Relaxed structures from a DFT study of interstitial H near the interface of SiO2 on Si(110)

They can include metastable forms and reference structures, such as a clean host or a free molecule. Learned potentials proposed many of the starting structures, and made any amorphous part.

A periodic cell (H7O73Si152, net moment 1 μB), relaxed in HSE06:
232
Lattice="10.8886 0 0 0 11.5491 0 -0.1241 0.8352 31.0585" pbc="T T T"
Si 8.048 2.116 0.347
Si 1.489 4.085 0.538
Si 1.489 0.323 0.637
H 9.525 2.153 0.604
Si 7.98 6.051 0.631
Si 2.864 6.029 0.702
Si 1.461 7.901 0.707
Si 6.697 0.234 0.786
Si 2.901 2.211 0.764
Si 2.733 9.883 0.752
Si 8.066 9.893 0.821
Si 6.807 4.055 0.876
Si 6.691 7.999 0.884
Si 0.049 4.129 2.491
Si 9.531 6.046 2.465
Si 0.033 0.288 2.557
Si 0.009 7.962 2.576
Si 9.543 9.907 2.644
Si 5.404 0.259 2.73
Si 4.112 5.99 2.702
Si 4.04 9.887 2.713
Si 4.072 2.191 2.78
Si 9.595 2.207 2.785
Si 5.467 4.068 2.778
Si 5.396 7.965 2.803
Si 1.331 0.261 4.547
Si 1.322 4.124 4.511
Si 8.204 6.035 4.477
Si 1.339 7.954 4.541
Si 6.824 0.256 4.597
Si 2.665 2.195 4.624
Si 8.175 2.188 4.639
Si 6.844 4.119 4.642
Si 2.699 6.029 4.575
Si 6.841 7.958 4.627
Si 2.683 9.887 4.607
Si 8.192 9.89 4.582
Si 9.519 6.042 6.442
Si -0.011 0.259 6.488
Si 5.435 0.263 6.499
Si 4.073 2.194 6.508
Si 9.53 2.184 6.542
Si -0.017 4.117 6.457
Si 5.439 4.12 6.522
Si 4.075 6.041 6.492
Si -0.004 7.957 6.48
Si 5.448 7.959 6.524
Si 4.077 9.882 6.507
Si 9.527 9.883 6.509
Si 1.362 0.26 8.406
Si 6.79 0.261 8.422
Si 2.714 2.191 8.421
Si 8.148 2.188 8.438
Si 1.354 4.117 8.382
Si 6.794 4.116 8.436
Si 2.716 6.041 8.411
Si 8.152 6.042 8.375
Si 1.356 7.961 8.409
Si 6.792 7.963 8.447
Si 2.72 9.883 8.432
Si 8.152 9.886 8.419
Si 4.068 2.189 10.341
Si 9.519 2.187 10.337
Si -0.016 4.118 10.303
Si 5.427 4.117 10.347
Si 4.071 6.042 10.335
Si 9.514 6.044 10.295
Si -0.008 7.964 10.333
Si 9.521 9.886 10.331
Si -0.011 11.81 10.326
Si 5.426 11.81 10.339
Si 5.433 7.964 10.371
Si 4.07 9.884 10.363
Si 2.687 2.188 12.244
Si 8.146 2.185 12.241
Si 1.341 4.123 12.227
Si 2.705 6.045 12.247
Si 8.153 6.045 12.218
Si 6.795 11.801 12.249
Si 6.794 4.118 12.255
Si 1.343 7.968 12.271
Si 6.795 7.974 12.294
Si 2.707 9.888 12.288
Si 8.164 9.887 12.252
Si 1.341 11.803 12.255
Si 4.074 2.172 14.133
Si 9.527 2.181 14.132
Si -0.023 4.114 14.143
Si 4.087 6.062 14.15
Si 9.507 6.051 14.132
Si 5.412 4.105 14.159
Si -0.017 7.968 14.202
Si 5.423 7.985 14.224
Si 4.044 9.893 14.237
Si 9.502 9.881 14.186
Si -0.019 11.805 14.178
Si 5.422 11.811 14.159
Si 1.462 4.097 15.969
Si 8.077 6.044 15.992
Si 2.712 6.059 16.039
Si 2.77 2.153 16.069
Si 8.211 2.189 16.055
Si 6.792 4.085 16.052
Si 8.078 9.896 16.066
Si 1.324 11.838 16.115
Si 6.783 11.844 16.069
Si 1.298 7.96 16.167
Si 6.708 7.978 16.206
Si 2.668 9.89 16.183
Si 9.503 5.928 17.813
Si 0.179 4.186 17.871
Si 4.121 2.172 18.005
Si 9.636 2.327 17.951
Si 5.456 4.096 17.992
Si 4.031 5.967 17.97
Si 10.673 7.957 18.012
Si 9.41 9.96 17.972
Si -0.051 11.816 18.048
Si 5.451 11.786 18.008
Si 5.273 7.928 18.163
Si 3.982 9.965 18.168
O 8.586 5.505 19.122
H 3.221 2.191 19.194
O 8.613 2.762 19.17
O 1.001 4.329 19.308
O 3.112 5.901 19.329
O 6.422 11.702 19.334
O 6.37 4.113 19.368
O 8.528 10.094 19.364
O 0.857 11.602 19.405
O 6.063 7.663 19.6
O 3.114 10.268 19.551
Si 7.946 4.138 19.712
Si 1.912 5.314 20.223
Si 0.283 7.907 20.292
Si 7.417 10.841 20.264
Si 1.755 10.651 20.359
O 1.057 6.563 20.782
O 1.037 9.264 20.768
H 9.851 7.911 20.947
Si 6.091 8.177 21.125
O 6.635 9.698 21.096
O 8.226 4.154 21.274
O 8.068 11.874 21.32
O 2.492 4.503 21.48
O 1.929 11.442 21.748
O 4.619 8.199 21.811
O 6.982 7.205 22.082
O 3.076 2.086 22.363
O 4.938 3.956 22.387
Si 3.344 3.67 22.541
Si 8.697 4.596 22.73
Si 7.689 0.816 22.813
O 6.604 2 22.817
O 9.17 6.15 22.812
Si 2.068 0.97 22.943
O 9.939 3.694 23.194
Si 8.094 7.276 23.272
O 0.689 1.674 23.413
Si 6.07 3.396 23.414
Si 4.444 8.323 23.417
O 8.418 8.871 23.421
O 9.028 1.249 23.578
O 7.352 4.363 23.622
O 7.004 11.15 23.592
O 3.224 9.296 23.775
Si 10.197 2.288 23.952
O 4.093 6.863 24.033
O 5.829 8.895 24.043
H 0.397 9.554 23.973
O 2.921 4.013 24.074
Si 7.23 9.693 24.203
O 2.656 11.765 24.249
O 7.81 6.881 24.833
O 0.814 9.898 24.762
Si 2.391 10.253 24.778
O 5.322 3.239 24.852
Si 3.875 3.765 25.37
O 10.126 2.576 25.549
Si 3.573 6.668 25.56
O 1.97 6.88 25.654
O 7.612 9.889 25.756
O 10.259 7.22 25.94
O 9.088 4.938 26.075
O 3.995 5.205 26.105
Si 8.797 6.525 26.071
O 3.229 2.655 26.335
O 2.874 10.055 26.311
O 4.3 7.823 26.411
H 6.728 12.211 26.356
Si 9.402 3.478 26.682
Si 0.773 7.041 26.723
Si 6.792 10.823 26.81
O 5.319 10.227 26.955
Si 4.053 9.269 27.09
O 7.977 2.866 27.168
O 8.096 7.054 27.423
O 1.278 1.291 27.578
Si 2.557 2.258 27.738
O 0.757 5.758 27.689
O 1.07 8.276 27.71
O 10.335 3.594 28.01
O 7.483 10.736 28.266
O 9.827 11.963 28.392
Si 7.207 3.362 28.504
O 2.059 3.616 28.468
O 9.725 9.355 28.526
O 5.672 2.878 28.581
Si 0.682 4.453 28.606
O 7.207 4.958 28.577
O 3.586 1.443 28.694
O 3.848 8.93 28.662
Si 7.356 6.54 28.753
Si 0.504 12.088 28.777
O 5.88 7.186 28.876
Si 0.402 9.148 28.873
O 1.117 10.599 28.94
Si 8.936 10.712 28.916
Si 4.731 2.091 29.635
Si 4.731 8.008 29.662
O 7.987 2.768 29.771
O 8.261 6.885 30.068
O 0.641 1.293 30.209
O 0.504 4.839 30.173
O 0.529 8.493 30.342
O 3.74 6.99 30.443
O 5.592 1.024 30.491
O 8.862 10.778 30.521
O 3.978 3.071 30.681
O 5.482 8.981 30.707
H 3.546 10.743 30.664
H 5.704 4.944 30.813

A periodic cell (H7O73Si152, charge -1), relaxed in HSE06:
232
Lattice="10.8886 0 0 0 11.5491 0 -0.1241 0.8352 31.0585" pbc="T T T"
Si 1.54 4.102 0.546
Si 1.523 0.307 0.638
Si 7.938 2.18 0.634
Si 2.884 6.046 0.703
Si 7.958 6.078 0.665
Si 1.445 7.893 0.705
Si 2.735 9.856 0.729
Si 2.917 2.201 0.785
Si 8.065 9.934 0.834
Si 6.634 0.228 0.861
Si 6.665 4.136 0.883
Si 6.692 8.037 0.885
Si 9.541 2.223 2.382
Si 0.038 4.136 2.426
Si 0.019 0.311 2.492
Si 9.515 6.044 2.475
Si 10.872 7.966 2.566
Si 9.546 9.925 2.635
Si 4.093 6.019 2.721
Si 3.991 9.871 2.714
Si 5.322 0.246 2.773
Si 4.063 2.222 2.802
Si 5.444 4.109 2.85
Si 5.383 7.983 2.8
Si 1.285 0.294 4.513
H 9.367 0.554 4.462
Si 8.4 1.895 4.466
Si 1.284 4.128 4.48
Si 8.161 5.984 4.468
Si 1.299 7.967 4.54
Si 6.761 0.225 4.596
Si 2.638 2.208 4.623
Si 6.946 3.966 4.613
Si 2.655 6.043 4.565
Si 6.85 7.942 4.607
Si 2.628 9.907 4.595
Si 8.168 9.896 4.558
Si 5.465 4.113 6.45
Si 10.854 4.151 6.443
Si 9.491 6.062 6.419
Si 5.389 0.269 6.492
Si 10.848 0.294 6.455
Si 4.058 2.216 6.497
Si 9.523 2.228 6.498
Si 4.071 6.025 6.458
Si 5.424 7.959 6.484
Si 10.845 7.98 6.473
Si 4.046 9.883 6.485
Si 9.504 9.915 6.481
Si 1.348 0.266 8.369
Si 6.772 0.28 8.395
Si 2.697 2.201 8.403
Si 8.127 2.216 8.381
Si 1.346 4.133 8.357
Si 6.764 4.132 8.402
Si 2.715 6.048 8.383
Si 8.129 6.053 8.351
Si 1.343 7.965 8.387
Si 6.769 7.976 8.414
Si 2.701 9.887 8.415
Si 8.13 9.9 8.39
Si 4.055 2.203 10.319
Si 9.502 2.195 10.285
Si -0.032 4.129 10.271
Si 5.413 4.13 10.322
Si 4.061 6.057 10.313
Si 9.497 6.054 10.269
Si -0.022 7.972 10.309
Si 5.424 7.977 10.347
Si 4.062 9.895 10.339
Si 9.507 9.897 10.299
Si -0.021 11.82 10.291
Si 5.416 11.825 10.316
Si 2.676 2.199 12.221
Si 8.142 2.194 12.203
Si 1.328 4.134 12.196
Si 6.787 4.126 12.228
Si 2.694 6.056 12.222
Si 8.145 6.054 12.195
Si 1.332 7.979 12.246
Si 8.159 9.897 12.225
Si 1.327 11.815 12.225
Si 6.788 11.811 12.224
Si 6.789 7.984 12.27
Si 2.697 9.9 12.263
Si 4.068 2.182 14.11
Si 9.522 2.192 14.097
Si -0.027 4.124 14.118
Si 5.407 4.114 14.136
Si 4.081 6.071 14.123
Si 9.501 6.061 14.11
Si 5.417 11.821 14.135
Si -0.021 7.977 14.18
Si 5.418 7.995 14.2
Si 4.037 9.903 14.212
Si 9.498 9.891 14.16
Si -0.023 11.815 14.154
Si 1.462 4.106 15.943
Si 8.209 2.199 16.021
Si 6.787 4.094 16.033
Si 2.715 6.067 16.02
Si 8.071 6.054 15.971
Si 8.076 9.905 16.041
Si 6.782 11.853 16.045
Si 2.773 2.163 16.05
Si 1.297 7.967 16.145
Si 1.326 11.847 16.089
Si 6.702 7.988 16.185
Si 2.668 9.897 16.162
Si 0.176 4.194 17.84
Si 9.499 5.936 17.787
Si 9.636 2.332 17.913
Si 9.414 9.968 17.942
Si 4.126 2.18 17.988
Si 5.463 4.105 17.983
Si 4.033 5.975 17.954
Si 10.671 7.963 17.988
Si -0.046 11.824 18.019
Si 5.456 11.792 17.985
Si 3.983 9.976 18.146
Si 5.277 7.936 18.151
O 8.61 2.761 19.133
O 8.593 5.509 19.106
H 3.229 2.195 19.18
O 0.993 4.339 19.282
O 3.109 5.909 19.311
O 8.54 10.107 19.34
O 6.418 11.696 19.32
O 6.378 4.121 19.363
O 0.856 11.616 19.382
O 3.124 10.299 19.532
O 6.073 7.668 19.589
Si 7.959 4.137 19.69
Si 1.903 5.323 20.196
Si 7.429 10.846 20.242
Si 0.282 7.921 20.269
Si 1.758 10.668 20.335
O 1.055 9.271 20.724
O 1.048 6.571 20.76
H 9.855 7.935 20.933
Si 6.109 8.181 21.115
O 6.67 9.696 21.086
O 8.278 4.136 21.248
O 8.074 11.889 21.293
O 2.479 4.509 21.455
O 1.93 11.461 21.723
O 4.633 8.223 21.793
O 6.982 7.204 22.087
O 4.929 3.957 22.347
O 3.06 2.097 22.355
Si 3.334 3.679 22.515
Si 8.711 4.595 22.71
Si 7.689 0.823 22.787
O 6.599 2.005 22.79
O 9.177 6.151 22.794
Si 2.055 0.972 22.931
O 9.94 3.703 23.228
Si 8.099 7.264 23.279
O 0.682 1.679 23.417
Si 6.066 3.407 23.373
Si 4.452 8.338 23.398
O 8.42 8.856 23.437
O 9.015 1.262 23.566
O 7.346 4.378 23.573
O 7.006 11.149 23.554
O 3.226 9.298 23.764
Si 10.19 2.283 23.966
O 2.925 4.041 24.047
O 4.102 6.871 24.001
O 5.834 8.904 24.035
Si 7.235 9.703 24.189
O 2.666 11.777 24.235
O 0.8 10.054 24.615
H 0.384 9.196 24.696
O 5.33 3.271 24.817
O 7.841 6.845 24.841
Si 2.393 10.267 24.758
Si 3.884 3.791 25.339
Si 3.598 6.698 25.535
O 10.109 2.54 25.568
O 1.997 6.96 25.642
O 7.618 9.927 25.738
O 10.291 7.159 25.932
O 9.076 4.886 26.128
O 3.991 5.229 26.081
Si 8.812 6.479 26.091
H 6.706 0.706 26.274
O 3.256 2.674 26.301
O 2.884 10.026 26.285
O 4.362 7.84 26.367
Si 9.462 3.443 26.749
Si 0.808 7.029 26.734
Si 6.797 10.884 26.774
O 5.332 10.267 26.935
Si 4.09 9.276 27.064
O 8.126 2.808 27.412
O 8.133 7.036 27.439
O 1.385 1.285 27.589
Si 2.655 2.265 27.735
O 0.888 5.743 27.672
O 1.017 8.292 27.699
O 10.484 3.586 27.995
O 7.508 10.855 28.217
O 9.886 12.007 28.375
O 2.181 3.618 28.487
O 9.703 9.413 28.533
O 3.753 1.481 28.626
Si 0.805 4.452 28.616
O 3.886 8.91 28.625
O 7.356 4.956 28.695
O 5.916 2.843 28.843
Si 7.435 3.361 28.775
Si 7.408 6.55 28.798
Si 0.563 12.103 28.773
O 5.904 7.147 28.864
Si 0.375 9.166 28.883
O 1.133 10.595 28.93
Si 8.944 10.794 28.908
Si 4.769 8.004 29.647
Si 4.807 2.061 29.707
O 8.28 2.923 30.088
O 8.28 6.967 30.105
O 0.708 1.312 30.189
O 0.584 4.863 30.157
O 0.502 8.493 30.336
O 3.761 7.021 30.44
O 8.824 10.88 30.503
O 5.542 0.911 30.563
O 4 3.038 30.705
O 5.537 8.995 30.654
H 3.565 10.67 30.657
H 5.58 5.041 30.812

A periodic cell (H7O73Si152, net moment 1 μB), relaxed in HSE06:
232
Lattice="10.8886 0 0 0 11.5491 0 -0.1241 0.8352 31.0585" pbc="T T T"
Si 7.836 2.123 0.366
Si 1.52 4.088 0.525
Si 1.507 0.31 0.626
Si 7.963 6.037 0.628
Si 2.866 6.04 0.698
Si 1.443 7.896 0.704
Si 6.597 0.181 0.774
Si 2.912 2.197 0.759
Si 6.674 4.106 0.849
Si 2.731 9.863 0.751
Si 8.059 9.907 0.823
Si 6.699 8.002 0.883
H 9.139 2.102 1.11
Si 0.115 4.179 2.493
Si 9.523 6.036 2.457
Si 0.093 0.242 2.565
Si -0.003 7.957 2.575
Si 9.541 9.911 2.641
Si 5.362 0.236 2.745
Si 4.09 6.009 2.716
Si 4.017 9.863 2.728
Si 4.058 2.186 2.787
Si 5.422 4.083 2.796
Si 5.399 7.963 2.801
Si 9.873 2.22 3.017
Si 1.343 4.143 4.523
Si 8.207 6.03 4.475
Si 1.353 0.239 4.561
Si 6.822 0.25 4.579
Si 2.655 2.193 4.629
Si 8.175 2.186 4.597
Si 6.843 4.12 4.625
Si 2.708 6.048 4.602
Si 1.324 7.951 4.551
Si 6.847 7.955 4.624
Si 2.689 9.862 4.636
Si 8.195 9.888 4.581
Si -0.022 4.111 6.447
Si 9.517 6.036 6.445
Si -0.016 0.261 6.48
Si 5.442 0.265 6.493
Si 4.077 2.193 6.503
Si 9.514 2.181 6.514
Si 5.449 4.115 6.517
Si 4.096 6.048 6.5
Si -0.014 7.954 6.486
Si 5.471 7.958 6.534
Si 4.098 9.873 6.517
Si 9.527 9.884 6.512
Si 1.361 0.26 8.398
Si 6.793 0.262 8.42
Si 2.716 2.19 8.415
Si 8.155 2.184 8.432
Si 1.353 4.114 8.373
Si 6.798 4.11 8.435
Si 2.72 6.037 8.407
Si 8.155 6.036 8.379
Si 1.36 7.959 8.405
Si 2.724 9.883 8.429
Si 8.156 9.889 8.422
Si 6.807 7.961 8.456
Si 4.069 2.187 10.337
Si 9.525 2.186 10.332
Si -0.009 4.116 10.299
Si 5.428 4.114 10.343
Si 4.072 6.04 10.333
Si 9.522 6.04 10.295
Si -0.003 7.963 10.33
Si 9.528 9.887 10.329
Si -0.004 11.81 10.323
Si 5.426 11.809 10.335
Si 5.434 7.963 10.369
Si 4.071 9.883 10.362
Si 2.691 2.187 12.241
Si 8.15 2.185 12.236
Si 1.345 4.122 12.223
Si 6.798 4.116 12.25
Si 2.708 6.045 12.244
Si 8.157 6.044 12.214
Si 8.168 9.886 12.248
Si 6.799 11.801 12.243
Si 1.347 7.967 12.269
Si 6.799 7.973 12.29
Si 2.71 9.887 12.287
Si 1.345 11.803 12.253
Si 4.079 2.172 14.13
Si 9.529 2.181 14.127
Si -0.02 4.113 14.138
Si 4.092 6.062 14.145
Si 9.51 6.051 14.129
Si 5.416 4.105 14.154
Si -0.014 7.967 14.199
Si 5.428 7.985 14.221
Si 4.048 9.892 14.234
Si 9.506 9.881 14.182
Si -0.016 11.804 14.175
Si 5.427 11.811 14.154
Si 1.467 4.097 15.962
Si 6.795 4.085 16.048
Si 8.08 6.044 15.989
Si 2.716 6.059 16.034
Si 2.775 2.153 16.065
Si 8.214 2.189 16.05
Si 8.082 9.897 16.062
Si 1.329 11.838 16.11
Si 6.787 11.844 16.065
Si 1.303 7.96 16.163
Si 6.712 7.978 16.201
Si 2.672 9.889 16.179
Si 9.506 5.929 17.808
Si 9.64 2.327 17.944
Si 0.182 4.187 17.863
Si 4.125 2.172 18.001
Si 5.46 4.097 17.989
Si 4.035 5.969 17.964
Si 10.677 7.958 18.008
Si 9.414 9.961 17.967
Si -0.046 11.817 18.042
Si 5.454 11.786 18.004
Si 5.278 7.929 18.158
Si 3.986 9.964 18.163
O 8.593 5.505 19.12
H 3.224 2.19 19.191
O 8.618 2.761 19.165
O 1.003 4.332 19.299
O 3.112 5.91 19.32
O 6.425 11.701 19.33
O 6.375 4.113 19.364
O 8.534 10.096 19.36
O 0.861 11.603 19.4
O 3.117 10.267 19.546
O 6.069 7.663 19.596
Si 7.952 4.137 19.707
Si 1.913 5.318 20.212
Si 0.285 7.91 20.289
Si 7.422 10.841 20.259
Si 1.759 10.652 20.354
O 1.058 6.564 20.777
O 1.04 9.266 20.766
H 9.853 7.914 20.944
Si 6.097 8.177 21.121
O 6.643 9.697 21.093
O 8.232 4.151 21.27
O 8.07 11.876 21.315
O 2.498 4.505 21.465
O 1.935 11.444 21.741
O 4.624 8.201 21.805
O 6.985 7.204 22.08
O 3.08 2.09 22.358
O 4.943 3.958 22.376
Si 3.348 3.675 22.529
Si 8.701 4.595 22.725
Si 7.691 0.817 22.808
O 6.604 1.999 22.815
O 9.173 6.149 22.81
Si 2.072 0.973 22.936
O 9.943 3.695 23.195
Si 8.097 7.273 23.271
O 0.692 1.674 23.406
Si 6.072 3.397 23.407
Si 4.447 8.328 23.41
O 8.421 8.867 23.423
O 9.03 1.251 23.574
O 7.355 4.362 23.616
O 7.01 11.149 23.587
O 3.228 9.302 23.767
Si 10.2 2.287 23.947
H 0.399 9.577 23.95
O 4.093 6.868 24.029
O 5.832 8.896 24.04
O 2.923 4.028 24.058
Si 7.234 9.693 24.2
O 2.66 11.77 24.243
O 0.815 9.901 24.747
O 5.32 3.248 24.844
O 7.81 6.874 24.831
Si 2.392 10.257 24.769
Si 3.873 3.777 25.355
O 10.133 2.569 25.546
Si 3.574 6.678 25.555
O 1.971 6.894 25.652
O 7.614 9.893 25.754
O 10.258 7.205 25.937
O 9.08 4.923 26.074
O 3.993 5.213 26.099
Si 8.795 6.511 26.068
O 3.217 2.666 26.313
O 2.869 10.056 26.303
H 6.729 12.221 26.33
O 4.304 7.831 26.406
Si 9.42 3.471 26.685
Si 0.774 7.048 26.721
Si 6.79 10.837 26.795
O 5.316 10.244 26.937
Si 4.055 9.28 27.08
O 8.014 2.845 27.208
O 8.098 7.035 27.423
O 1.268 1.306 27.571
Si 2.553 2.266 27.717
O 0.778 5.771 27.693
O 1.052 8.291 27.702
O 10.361 3.602 28.002
O 7.475 10.764 28.256
O 9.822 11.981 28.39
Si 7.25 3.351 28.541
O 2.079 3.623 28.464
O 9.708 9.372 28.529
O 5.741 2.802 28.64
Si 0.703 4.462 28.605
O 7.17 4.947 28.574
O 3.588 1.438 28.651
Si 7.345 6.529 28.749
O 3.855 8.947 28.654
Si 0.499 12.1 28.772
O 5.877 7.192 28.866
Si 0.388 9.16 28.869
O 1.107 10.608 28.933
Si 8.925 10.733 28.912
Si 4.723 2.033 29.629
Si 4.738 8.027 29.655
O 8.077 2.843 29.83
O 8.251 6.86 30.067
O 0.645 1.299 30.206
O 0.519 4.838 30.172
O 0.515 8.5 30.336
O 3.742 7.02 30.442
O 5.507 0.902 30.475
O 8.843 10.81 30.516
O 3.995 3.027 30.679
O 5.503 8.993 30.694
H 3.551 10.695 30.672
H 5.562 5.048 30.804

A periodic cell (H7O73Si152, charge +1), relaxed in HSE06:
232
Lattice="10.8886 0 0 0 11.5491 0 -0.1241 0.8352 31.0585" pbc="T T T"
Si 1.571 4.112 0.491
Si 1.555 0.295 0.593
Si 7.94 2.156 0.552
Si 7.97 6.08 0.627
Si 2.898 6.058 0.667
Si 1.447 7.895 0.676
Si 2.759 9.846 0.708
Si 6.645 0.206 0.833
Si 2.931 2.202 0.754
Si 8.075 9.919 0.798
Si 6.701 4.131 0.865
Si 6.695 8.031 0.859
Si 9.742 2.197 2.127
Si 0.108 4.177 2.406
Si 9.518 6.042 2.444
Si 0.083 0.237 2.488
Si 0.005 7.955 2.559
Si 9.541 9.9 2.616
Si 4.079 6.033 2.701
Si 4.004 9.875 2.705
Si 5.346 0.252 2.758
Si 4.053 2.204 2.791
Si 5.407 4.106 2.788
Si 5.394 7.985 2.78
H 8.704 2.292 3.353
Si 1.309 0.281 4.528
Si 1.299 4.12 4.484
Si 8.208 6.044 4.47
Si 1.299 7.959 4.539
Si 6.755 0.194 4.613
Si 2.646 2.203 4.625
Si 2.661 6.042 4.562
Si 6.83 7.962 4.607
Si 2.643 9.888 4.59
Si 8.199 9.883 4.568
Si 6.771 4.187 4.65
Si 7.958 2.187 4.816
Si 10.857 4.141 6.435
Si 9.495 6.053 6.446
Si -0.025 0.249 6.47
Si 5.387 0.256 6.526
Si 4.045 2.199 6.511
Si 9.543 2.191 6.521
Si 5.39 4.137 6.545
Si 4.034 6.058 6.483
Si -0.026 7.963 6.483
Si 5.428 7.965 6.503
Si 4.035 9.875 6.495
Si 9.505 9.884 6.509
Si 1.343 0.264 8.396
Si 6.767 0.26 8.425
Si 2.692 2.195 8.423
Si 8.117 2.193 8.408
Si 1.335 4.122 8.369
Si 6.771 4.127 8.436
Si 2.692 6.049 8.409
Si 8.129 6.05 8.373
Si 1.33 7.966 8.411
Si 6.764 7.968 8.435
Si 2.696 9.883 8.429
Si 8.129 9.888 8.416
Si 4.051 2.193 10.339
Si 9.503 2.191 10.309
Si -0.035 4.125 10.288
Si 5.409 4.121 10.349
Si 4.054 6.046 10.329
Si 9.495 6.049 10.29
Si -0.029 7.968 10.333
Si 9.501 9.889 10.324
Si -0.03 11.812 10.313
Si 5.407 11.815 10.342
Si 5.415 7.969 10.363
Si 4.053 9.888 10.355
Si 2.671 2.192 12.24
Si 8.131 2.189 12.219
Si 1.326 4.127 12.213
Si 2.69 6.049 12.239
Si 8.138 6.049 12.213
Si 8.15 9.89 12.246
Si 1.326 11.808 12.243
Si 6.783 11.804 12.245
Si 6.782 4.122 12.253
Si 1.33 7.971 12.266
Si 6.781 7.978 12.284
Si 2.692 9.892 12.28
Si 4.064 2.176 14.127
Si 9.519 2.186 14.107
Si -0.032 4.119 14.131
Si 4.078 6.064 14.14
Si 9.498 6.054 14.123
Si 5.401 4.108 14.157
Si -0.026 7.97 14.197
Si 5.412 7.989 14.214
Si 4.033 9.896 14.226
Si 9.495 9.884 14.175
Si -0.029 11.808 14.167
Si 5.41 11.815 14.153
Si 8.206 2.194 16.031
Si 1.458 4.1 15.955
Si 8.067 6.047 15.981
Si 2.708 6.062 16.031
Si 2.765 2.157 16.064
Si 6.784 4.087 16.05
Si 8.072 9.9 16.052
Si 1.321 11.842 16.101
Si 6.781 11.849 16.056
Si 1.293 7.961 16.161
Si 6.702 7.982 16.192
Si 2.661 9.891 16.171
Si 9.497 5.931 17.799
Si 9.635 2.326 17.926
Si 0.173 4.189 17.856
Si 4.119 2.173 18.001
Si 5.453 4.099 18
Si 4.03 5.973 17.965
Si 10.668 7.957 18.005
Si 9.413 9.96 17.954
Si -0.051 11.817 18.034
Si 5.452 11.789 17.996
Si 5.275 7.932 18.154
Si 3.984 9.969 18.151
O 8.595 2.757 19.13
O 8.578 5.504 19.103
H 3.213 2.185 19.186
O 0.997 4.335 19.288
O 3.098 5.919 19.313
O 8.532 10.098 19.342
O 6.42 11.696 19.32
O 6.368 4.116 19.375
O 0.86 11.607 19.386
O 3.123 10.284 19.53
O 6.079 7.671 19.583
Si 7.951 4.133 19.697
Si 1.903 5.321 20.207
Si 7.427 10.845 20.248
Si 0.282 7.917 20.289
Si 1.764 10.66 20.342
O 1.057 9.266 20.737
O 1.042 6.563 20.774
H 9.851 7.936 20.942
Si 6.109 8.181 21.111
O 6.663 9.698 21.09
O 8.284 4.133 21.25
O 8.08 11.888 21.292
O 2.493 4.506 21.456
O 1.951 11.457 21.721
O 4.631 8.217 21.784
O 6.984 7.203 22.079
O 3.088 2.095 22.355
O 4.946 3.967 22.354
Si 3.353 3.679 22.515
Si 8.725 4.598 22.708
Si 7.701 0.828 22.785
O 6.611 2.009 22.789
O 9.186 6.156 22.789
Si 2.079 0.973 22.925
O 9.961 3.712 23.22
Si 8.103 7.268 23.264
O 0.705 1.683 23.402
Si 6.084 3.41 23.375
Si 4.455 8.337 23.387
O 8.423 8.859 23.43
O 9.033 1.269 23.556
O 7.366 4.377 23.581
O 7.022 11.159 23.564
O 3.218 9.283 23.759
Si 10.212 2.286 23.942
O 2.938 4.038 24.049
O 4.123 6.869 24.001
O 5.832 8.915 24.026
Si 7.238 9.705 24.181
O 2.678 11.776 24.236
H 0.402 9.183 24.53
O 0.797 10.05 24.62
Si 2.392 10.264 24.743
O 5.349 3.272 24.823
O 7.843 6.851 24.83
Si 3.902 3.794 25.334
Si 3.616 6.695 25.53
O 10.14 2.541 25.552
O 2.014 6.957 25.634
O 7.61 9.915 25.739
O 10.303 7.166 25.919
O 9.093 4.893 26.112
O 4.005 5.228 26.087
Si 8.826 6.485 26.062
H 6.712 0.708 26.274
O 3.273 2.68 26.308
O 2.879 10.027 26.277
O 4.371 7.838 26.376
Si 9.477 3.446 26.711
Si 0.82 7.031 26.712
Si 6.793 10.882 26.761
O 5.325 10.278 26.948
Si 4.087 9.281 27.047
O 8.126 2.814 27.36
O 8.152 7.032 27.424
O 1.381 1.287 27.583
Si 2.653 2.266 27.722
O 0.892 5.746 27.662
O 1.033 8.282 27.701
O 10.473 3.583 27.987
O 7.5 10.851 28.218
O 9.88 12.007 28.364
O 2.173 3.607 28.5
O 9.705 9.406 28.518
O 3.731 1.471 28.638
Si 0.799 4.451 28.587
O 3.881 8.918 28.619
Si 7.429 3.359 28.709
O 7.34 4.953 28.694
O 5.917 2.827 28.815
Si 7.42 6.548 28.766
Si 0.556 12.098 28.752
O 5.926 7.16 28.863
Si 0.378 9.163 28.859
O 1.129 10.595 28.937
Si 8.943 10.785 28.879
Si 4.779 8.016 29.617
Si 4.811 2.052 29.68
O 8.276 2.906 30.029
O 0.575 4.858 30.144
O 8.298 6.952 30.086
O 0.688 1.302 30.187
O 0.493 8.499 30.329
O 3.79 7.02 30.432
O 8.843 10.87 30.488
O 5.545 0.906 30.554
O 5.531 9.004 30.649
H 3.588 10.667 30.636
O 4.035 3.034 30.708
H 5.601 5.004 30.807
